Relaxed structures: Fd-3m LaRh2(110) on R3c BiFeO3(11-20)

1 cell of LaRh2(110) on 1 of BiFeO3(11-20), with [1-10] along [1-10-1]; the film is strained by +3.8% and +3.0% in the plane and −3.1% along its normal. The learned potential PET-MAD placed the film on the substrate, for up to three pairs of terminations. DFT then relaxed up to 6 Å on each side of the interface, with the rest of the substrate held and the rest of the film rigid, and the same atoms of each slab alone.

The interface (14 Bi, 14 Fe, 10 La, 42 O and 20 Rh atoms), relaxed in r2SCAN+rVV10:
100
Lattice="5.5861 0 0 0.056 7.88 0 0 0 46.08" pbc="T T F"
O 4.912 6.392 6.548
O 4.063 2.025 6.718
O 0.681 3.94 7.192
Bi 3.659 0.005 7.431
Bi 2.898 3.822 7.663
Fe 0.043 2.312 7.86
Fe 0.363 5.732 7.864
O 0.051 0.487 8.203
O 2.006 5.811 8.795
O 1.801 2.571 9.079
O 4.423 2.894 9.194
O 4.821 5.988 9.408
O 3.378 0.286 10.09
Fe 3.048 6.154 10.422
Bi 5.575 0.065 10.53
Fe 3.067 2.179 10.488
Bi 5.564 4.093 10.663
O 3.353 4.306 10.99
O 4.871 2.115 11.672
O 1.758 6.572 11.789
O 4.549 6.59 12.016
O 2.11 2.106 12.162
O 0.609 4.245 12.903
Bi 2.832 0.027 13.287
Fe 0.333 2.194 13.287
Bi 2.86 3.967 13.287
Fe 0.361 6.134 13.287
O 0.581 0.304 13.67
O 2.138 6.046 14.411
O 4.521 2.65 14.557
O 1.728 2.65 14.795
O 4.931 6.046 14.941
O 3.374 0.304 15.682
Bi 0.039 0.027 16.066
Fe 3.126 2.194 16.066
Bi 0.067 3.967 16.066
Fe 3.154 6.134 16.066
O 3.402 4.245 16.449
O 4.903 2.106 17.19
O 1.756 6.59 17.337
O 4.549 6.59 17.574
O 2.11 2.106 17.72
O 0.609 4.245 18.461
Bi 2.832 0.027 18.845
Fe 0.333 2.194 18.845
Bi 2.86 3.967 18.845
Fe 0.361 6.134 18.845
O 0.581 0.304 19.229
O 2.138 6.046 19.969
O 4.546 2.679 20.099
O 1.727 2.651 20.35
O 4.926 5.998 20.478
O 3.424 0.282 21.251
Bi 5.545 3.998 21.524
Bi 0.028 0.079 21.591
Fe 3.128 6.072 21.636
Fe 3.041 2.239 21.755
O 3.388 4.218 21.913
O 4.842 2.087 22.705
O 1.824 6.533 23.021
O 4.693 6.566 23.111
O 1.956 1.742 23.218
Fe 0.463 2.356 24.172
Bi 3.182 7.783 24.287
Fe 0.469 5.973 24.426
O 0.485 4.138 24.618
O 5.443 1.081 25.314
O 1.794 6.734 25.713
O 4.674 6.301 25.914
Bi 2.98 2.152 26.551
Rh 0.166 4.615 26.807
La 0.211 0.108 27.262
La 2.996 5.662 27.439
Rh 1.472 3.046 28.47
Rh 4.454 3.05 28.467
Rh 2.986 0.768 29.111
Rh 0.172 5.192 29.237
La 0.145 1.734 30.607
Rh 4.342 6.85 30.568
Rh 1.631 6.861 30.559
La 2.951 3.971 30.684
Rh 2.94 0.91 31.879
Rh 0.166 4.876 31.861
Rh 1.565 2.911 33.199
Rh 4.352 2.92 33.2
La 2.987 5.914 33.202
La 0.195 7.801 33.198
Rh 0.182 4.908 34.477
Rh 2.949 0.929 34.555
La 0.18 1.927 35.767
La 2.975 3.94 35.819
Rh 1.626 6.801 35.882
Rh 4.352 6.803 35.877
Rh 0.18 4.838 37.041
Rh 2.945 0.89 37.175
Rh 1.545 2.858 38.228
Rh 4.38 2.852 38.217
La 0.172 7.659 38.375
La 2.97 5.163 39.057
Rh 0.153 4.919 39.544

The strained slab of Fd-3m LaRh2(110) alone (10 La and 20 Rh atoms), relaxed in r2SCAN+rVV10:
30
Lattice="5.5861 0 0 0.056 7.88 0 0 0 25.92" pbc="T T F"
Rh 0.158 4.97 6.601
La 2.98 5.2 7.186
La 0.186 7.668 7.778
Rh 1.553 2.888 7.961
Rh 4.377 2.88 7.97
Rh 2.946 0.861 8.998
Rh 0.181 4.866 9.129
Rh 1.6 6.818 10.301
Rh 4.372 6.818 10.302
La 0.166 1.896 10.375
La 2.965 3.915 10.379
Rh 2.942 0.895 11.64
Rh 0.181 4.86 11.669
Rh 1.56 2.898 12.961
Rh 4.348 2.907 12.961
La 2.982 5.901 12.963
La 0.19 7.788 12.96
Rh 0.177 4.894 14.238
Rh 2.944 0.916 14.317
La 0.175 1.914 15.529
La 2.97 3.926 15.58
Rh 1.621 6.787 15.644
Rh 4.348 6.79 15.639
Rh 0.175 4.824 16.803
Rh 2.94 0.877 16.937
Rh 1.54 2.845 17.99
Rh 4.375 2.838 17.979
La 0.168 7.646 18.136
La 2.965 5.15 18.819
Rh 0.148 4.906 19.306

The interface (14 Bi, 14 Fe, 10 La, 42 O and 20 Rh atoms), relaxed in r2SCAN+rVV10:
100
Lattice="5.5861 0 0 0.056 7.88 0 0 0 46.08" pbc="T T F"
O 1.522 2.334 6.782
O 3.666 6.381 6.94
O 0.535 4.787 7.256
Bi 2.455 4.112 7.628
Fe 5.257 6.23 7.842
Bi 2.62 0.006 8.071
O 0.269 0.144 8.062
Fe 0.297 2.053 8.068
O 4.515 2.692 9.107
O 2.014 6.145 9.205
O 1.663 2.656 9.431
O 4.798 6.052 9.67
O 3.372 0.372 10.308
Fe 3.112 2.246 10.659
Bi 0.065 3.957 10.686
Fe 3.115 6.069 10.713
Bi 0.062 7.845 10.725
O 3.373 4.194 11.076
O 4.91 2.113 11.807
O 1.757 6.564 12.008
O 4.549 6.59 12.19
O 2.11 2.106 12.336
O 0.609 4.245 13.077
Bi 2.832 0.027 13.461
Fe 0.333 2.194 13.461
Bi 2.86 3.967 13.461
Fe 0.361 6.134 13.461
O 0.581 0.304 13.845
O 2.138 6.046 14.585
O 4.521 2.65 14.732
O 1.728 2.65 14.969
O 4.931 6.046 15.116
O 3.374 0.304 15.856
Bi 0.039 0.027 16.24
Fe 3.126 2.194 16.24
Bi 0.067 3.967 16.24
Fe 3.154 6.134 16.24
O 3.402 4.245 16.624
O 4.903 2.106 17.364
O 1.756 6.59 17.511
O 4.549 6.59 17.748
O 2.11 2.106 17.895
O 0.609 4.245 18.635
Bi 2.832 0.027 19.019
Fe 0.333 2.194 19.019
Bi 2.86 3.967 19.019
Fe 0.361 6.134 19.019
O 0.581 0.304 19.403
O 2.138 6.046 20.143
O 4.538 2.654 20.317
O 1.748 2.67 20.496
O 4.964 6.008 20.715
O 3.381 0.278 21.412
Fe 3.181 6.147 21.738
Bi 0.061 3.854 21.797
Fe 3.05 2.193 21.881
Bi 0.068 7.824 21.891
O 3.459 4.243 22.221
O 4.748 1.977 22.975
O 1.749 6.131 23.019
O 1.741 2.458 23.286
O 4.502 6.701 23.399
Bi 2.401 4.511 24.268
Bi 2.802 0.241 24.613
Fe 0.123 2.3 24.631
O 0.135 4.192 24.601
Fe 5.059 5.89 25.069
O 0.94 6.894 25.591
O 4.308 1.578 25.785
O 1.435 1.717 25.96
Rh 2.907 6.207 26.387
La 0.087 0.207 27.375
La 2.937 2.511 27.502
Rh 4.506 5.114 28.022
Rh 1.525 5.044 28.182
Rh 2.979 7.158 28.98
Rh 0.089 3.082 29.122
Rh 1.518 1.162 30.285
Rh 4.287 1.162 30.303
La 0.14 6.211 30.399
La 2.932 4.114 30.467
Rh 2.932 7.068 31.594
Rh 0.121 3.087 31.698
La 0.104 0.234 32.967
La 2.898 2.121 32.963
Rh 1.525 5.12 32.965
Rh 4.324 5.112 32.965
Rh 2.941 7.108 34.242
Rh 0.122 3.129 34.321
La 2.939 4.128 35.533
Rh 1.469 1.123 35.643
Rh 4.329 1.121 35.647
La 0.148 6.14 35.584
Rh 2.939 7.038 36.807
Rh 0.118 3.09 36.941
Rh 1.552 5.052 37.983
Rh 4.304 5.059 37.993
La 2.876 1.98 38.14
La 0.143 7.364 38.823
Rh 2.912 7.119 39.309

The interface (14 Bi, 14 Fe, 10 La, 42 O and 20 Rh atoms), relaxed in r2SCAN+rVV10:
100
Lattice="5.5861 0 0 0.056 7.88 0 0 0 46.08" pbc="T T F"
O 1.522 2.334 6.791
O 3.666 6.381 6.949
O 0.535 4.787 7.265
Bi 2.455 4.112 7.638
Fe 5.257 6.23 7.851
Bi 2.62 0.006 8.08
O 0.269 0.144 8.071
Fe 0.297 2.053 8.077
O 4.515 2.692 9.116
O 2.014 6.145 9.214
O 1.663 2.656 9.441
O 4.798 6.052 9.679
O 3.372 0.372 10.317
Fe 3.112 2.246 10.668
Bi 0.065 3.957 10.695
Fe 3.115 6.069 10.723
Bi 0.062 7.845 10.735
O 3.373 4.194 11.085
O 4.91 2.113 11.816
O 1.757 6.564 12.017
O 4.549 6.59 12.199
O 2.11 2.106 12.346
O 0.609 4.245 13.086
Bi 2.832 0.027 13.47
Fe 0.333 2.194 13.47
Bi 2.86 3.967 13.47
Fe 0.361 6.134 13.47
O 0.581 0.304 13.854
O 2.138 6.046 14.594
O 4.521 2.65 14.741
O 1.728 2.65 14.978
O 4.931 6.046 15.125
O 3.374 0.304 15.865
Bi 0.039 0.027 16.249
Fe 3.126 2.194 16.249
Bi 0.067 3.967 16.249
Fe 3.154 6.134 16.249
O 3.402 4.245 16.633
O 4.903 2.106 17.373
O 1.756 6.59 17.52
O 4.549 6.59 17.757
O 2.11 2.106 17.904
O 0.609 4.245 18.644
Bi 2.832 0.027 19.028
Fe 0.333 2.194 19.028
Bi 2.86 3.967 19.028
Fe 0.361 6.134 19.028
O 0.581 0.304 19.412
O 2.138 6.046 20.152
O 4.577 2.594 20.407
O 1.721 2.701 20.476
O 4.938 5.989 20.697
O 3.272 0.319 21.369
Bi 5.527 4.094 21.725
Bi 5.496 0.159 21.781
Fe 2.964 2.299 21.861
Fe 3.043 6.129 21.885
O 3.387 4.229 22.125
O 1.547 6.473 22.949
O 1.627 1.879 23.244
O 4.475 1.805 23.25
O 4.44 6.731 23.297
Fe 0.309 5.954 24.244
Bi 2.999 0.608 24.439
O 0.136 4.166 24.398
Fe 0.254 2.383 24.623
O 0.869 6.913 25.685
O 4.481 1.614 25.929
O 1.598 1.799 25.985
Bi 3.123 6.036 26.526
La 0.271 0.265 27.412
La 3.07 2.53 27.542
Rh 1.597 5.041 28.409
Rh 4.592 5.063 28.472
Rh 3.094 7.325 29.066
Rh 0.284 3.007 29.227
Rh 1.696 1.269 30.511
Rh 4.397 1.273 30.501
La 3.066 4.202 30.649
La 0.294 6.379 30.575
Rh 0.264 3.224 31.806
Rh 3.092 7.176 31.772
La 0.257 0.331 33.139
La 3.051 2.218 33.143
Rh 1.685 5.211 33.141
Rh 4.473 5.22 33.14
Rh 0.27 3.249 34.446
Rh 3.093 7.183 34.45
Rh 1.65 1.275 35.818
Rh 4.449 1.277 35.825
La 3.07 4.204 35.801
La 0.282 6.226 35.798
Rh 0.269 3.168 37.055
Rh 3.098 7.262 37.054
Rh 1.682 5.214 38.27
Rh 4.469 5.214 38.273
La 0.259 0.104 38.78
La 3.049 2.439 38.779
Rh 0.296 3.226 39.511
Rh 3.08 7.218 39.514

The strained slab of Fd-3m LaRh2(110) alone (10 La and 20 Rh atoms), relaxed in r2SCAN+rVV10:
30
Lattice="5.5861 0 0 0.056 7.88 0 0 0 25.6" pbc="T T F"
La 3.037 2.829 7.049
La 0.24 0.331 7.201
Rh 1.672 5.324 7.36
Rh 4.483 5.38 7.352
Rh 0.225 3.306 8.297
Rh 3.051 7.387 8.309
Rh 1.617 1.409 9.586
Rh 4.391 1.409 9.588
La 3.029 4.408 9.826
La 0.236 6.281 9.788
Rh 0.219 3.345 10.924
Rh 3.045 7.351 10.927
La 0.208 0.452 12.276
La 3.003 2.339 12.28
Rh 1.637 5.333 12.278
Rh 4.425 5.342 12.277
Rh 0.222 3.37 13.583
Rh 3.045 7.304 13.588
La 3.022 4.325 14.938
La 0.234 6.347 14.936
Rh 1.602 1.396 14.955
Rh 4.401 1.398 14.963
Rh 0.221 3.29 16.192
Rh 3.05 7.383 16.191
Rh 1.634 5.336 17.407
Rh 4.421 5.335 17.41
La 0.211 0.225 17.917
La 3.001 2.56 17.917
Rh 0.248 3.348 18.649
Rh 3.032 7.339 18.651
